Relaxed structures: Fm-3m Rh2P(111) on C2/m As2Te3(100)

6 cells of Rh2P(111) on 2 of As2Te3(100), with [10-1] along [010]; the film is strained by +3.5% and −0.8% in the plane and −1.4% along its normal. The learned potential PET-MAD placed the film on the substrate, for up to three pairs of terminations. DFT then relaxed up to 6 Å on each side of the interface, with the rest of the substrate held and the rest of the film rigid, and the same atoms of each slab alone.

The interface (32 As, 24 P, 48 Rh and 48 Te atoms), relaxed in r2SCAN+rVV10:
152
Lattice="4.0217 0 0 0 20.045 0 0 0 53.76" pbc="T T F"
Te 2.009 5.13 6.795
Te 2.009 15.152 6.795
As 4.021 6.503 7.994
As 4.021 16.526 7.994
Te 4.013 1.828 8.208
Te 4.013 11.85 8.208
As 2.002 3.485 9.334
As 2.002 13.507 9.334
Te 2.004 8.779 9.642
Te 2.004 18.802 9.642
Te 4.019 5.363 10.358
Te 4.019 15.385 10.358
As 4.012 0.605 10.67
As 4.012 10.628 10.67
Te 2.004 2.265 11.789
Te 2.004 12.288 11.789
As 2.011 7.554 11.965
As 2.011 17.576 11.965
Te 0 8.959 13.172
Te 0 18.982 13.172
Te 0 4.615 14.163
Te 0 14.637 14.163
As 2.011 6.02 15.37
As 2.011 16.042 15.37
Te 2.011 1.298 15.546
Te 2.011 11.32 15.546
As 0 2.949 16.655
As 0 12.971 16.655
Te 0 8.182 16.925
Te 0 18.204 16.925
Te 2.011 4.8 17.713
Te 2.011 14.823 17.713
As 2.011 0.011 17.983
As 2.011 10.034 17.983
Te 0 1.662 19.092
Te 0 11.685 19.092
As 0 6.962 19.267
As 0 16.985 19.267
Te 2.011 8.367 20.474
Te 2.011 18.39 20.474
Te 2.011 4.023 21.466
Te 2.011 14.046 21.466
As 0 5.428 22.673
As 0 15.45 22.673
Te 0 0.706 22.849
Te 0 10.728 22.849
As 2.011 2.357 23.958
As 2.011 12.379 23.958
Te 2.011 7.59 24.228
Te 2.011 17.612 24.228
Te 0 4.208 25.015
Te 0 14.231 25.015
As 0 9.442 25.285
As 0 19.464 25.285
Te 2.011 1.07 26.394
Te 2.011 11.093 26.394
As 2.011 6.37 26.57
As 2.011 16.393 26.57
Te 0 7.775 27.777
Te 0 17.798 27.777
Te 0 3.431 28.769
Te 0 13.454 28.769
Te 2.031 0.165 29.96
As 1.871 4.874 30.044
Te 1.989 10.188 29.959
As 2.151 14.896 30.043
As 3.989 1.75 31.198
Te 0.003 6.905 31.226
As 0.03 11.773 31.199
Te 4.019 16.928 31.227
As 1.778 8.763 32.228
As 2.244 18.784 32.228
Te 1.965 3.461 32.339
Te 2.054 13.484 32.338
Te 4.007 0.389 33.758
Te 0.014 10.413 33.753
As 3.861 5.191 33.861
As 0.152 15.209 33.867
Te 1.943 6.971 34.472
Te 2.07 16.99 34.471
Rh 3.053 1.69 36.1
Rh 0.924 5.053 36.109
Rh 0.956 11.713 36.101
Rh 3.085 15.075 36.111
Rh 3.018 8.419 36.282
Rh 0.992 18.442 36.278
P 0.999 2.825 36.91
P 3.009 12.847 36.911
P 1.021 9.571 37.011
P 2.988 19.593 37.01
P 3.093 6.168 37.089
P 0.916 16.192 37.089
Rh 1.009 0.647 37.747
Rh 2.999 3.921 37.699
Rh 3 10.669 37.748
Rh 1.01 13.944 37.7
Rh 1.046 7.28 37.789
Rh 2.963 17.304 37.789
Rh 0.998 2.896 39.304
Rh 0.997 9.563 39.326
Rh 3.011 12.918 39.304
Rh 3.012 19.587 39.326
Rh 3.033 6.189 39.359
Rh 0.976 16.212 39.359
P 1 0.677 40.097
P 3.012 3.982 40.09
P 1.01 7.339 40.12
P 3.009 10.7 40.097
P 0.997 14.005 40.09
P 2.998 17.362 40.12
Rh 3.011 1.784 40.869
Rh 1.011 5.114 40.888
Rh 3.012 8.465 40.874
Rh 0.998 11.806 40.869
Rh 2.998 15.137 40.888
Rh 0.996 18.488 40.874
Rh 0.999 0.708 42.448
Rh 3.01 4.049 42.448
Rh 0.999 7.39 42.448
Rh 3.01 10.73 42.448
Rh 0.999 14.071 42.448
Rh 3.01 17.412 42.448
P 3.006 1.832 43.214
P 0.995 5.173 43.214
P 3.006 8.514 43.214
P 0.995 11.855 43.214
P 3.006 15.195 43.214
P 0.995 18.536 43.214
Rh 0.999 2.954 43.989
Rh 3.01 6.295 43.989
Rh 0.999 9.636 43.989
Rh 3.01 12.976 43.989
Rh 0.999 16.317 43.989
Rh 3.01 19.658 43.989
Rh 3.009 1.891 45.54
Rh 0.998 5.232 45.54
Rh 3.009 8.573 45.54
Rh 0.998 11.914 45.54
Rh 3.009 15.254 45.54
Rh 0.998 18.595 45.54
P 0.996 3.016 46.344
P 3.007 6.357 46.344
P 0.996 9.698 46.344
P 3.007 13.038 46.344
P 0.996 16.379 46.344
P 3.007 19.72 46.344
Rh 0.999 0.797 47.034
Rh 3.01 4.138 47.034
Rh 0.999 7.479 47.034
Rh 3.01 10.82 47.034
Rh 0.999 14.161 47.034
Rh 3.01 17.502 47.034

The strained slab of Fm-3m Rh2P(111) alone (24 P and 48 Rh atoms), relaxed in r2SCAN+rVV10:
72
Lattice="4.0217 0 0 0 20.045 0 0 0 24" pbc="T T F"
Rh 3.01 1.722 6.625
Rh 0.998 5.063 6.625
Rh 3.009 8.404 6.626
Rh 0.999 11.745 6.625
Rh 3.009 15.086 6.625
Rh 0.999 18.427 6.625
P 0.998 2.842 7.322
P 3.009 6.183 7.322
P 0.998 9.524 7.322
P 3.009 12.865 7.322
P 0.998 16.206 7.322
P 3.009 19.547 7.322
Rh 0.999 0.621 8.117
Rh 3.009 3.962 8.116
Rh 0.998 7.303 8.117
Rh 3.009 10.644 8.117
Rh 0.998 13.985 8.117
Rh 3.009 17.325 8.117
Rh 0.998 2.89 9.672
Rh 3.009 6.231 9.672
Rh 0.998 9.572 9.672
Rh 3.008 12.912 9.672
Rh 0.998 16.253 9.672
Rh 3.009 19.594 9.672
P 0.998 0.678 10.443
P 3.009 4.019 10.443
P 0.998 7.359 10.443
P 3.009 10.7 10.443
P 0.998 14.041 10.443
P 3.009 17.382 10.443
Rh 3.008 1.797 11.215
Rh 0.998 5.138 11.215
Rh 3.008 8.479 11.215
Rh 0.997 11.819 11.215
Rh 3.009 15.16 11.215
Rh 0.998 18.501 11.215
Rh 0.997 0.727 12.785
Rh 3.008 4.068 12.785
Rh 0.997 7.409 12.785
Rh 3.008 10.75 12.785
Rh 0.997 14.091 12.785
Rh 3.008 17.431 12.785
P 3.004 1.851 13.552
P 0.993 5.192 13.552
P 3.004 8.533 13.552
P 0.993 11.874 13.552
P 3.004 15.215 13.552
P 0.993 18.556 13.552
Rh 0.998 2.973 14.326
Rh 3.008 6.314 14.326
Rh 0.998 9.655 14.326
Rh 3.008 12.996 14.326
Rh 0.998 16.337 14.326
Rh 3.008 19.677 14.326
Rh 3.007 1.911 15.877
Rh 0.997 5.251 15.877
Rh 3.007 8.592 15.877
Rh 0.997 11.933 15.877
Rh 3.007 15.274 15.877
Rh 0.997 18.615 15.877
P 0.994 3.035 16.681
P 3.005 6.376 16.681
P 0.994 9.717 16.681
P 3.005 13.058 16.681
P 0.994 16.398 16.681
P 3.005 19.739 16.681
Rh 0.997 0.817 17.371
Rh 3.008 4.158 17.371
Rh 0.997 7.498 17.371
Rh 3.008 10.839 17.371
Rh 0.997 14.18 17.371
Rh 3.008 17.521 17.371
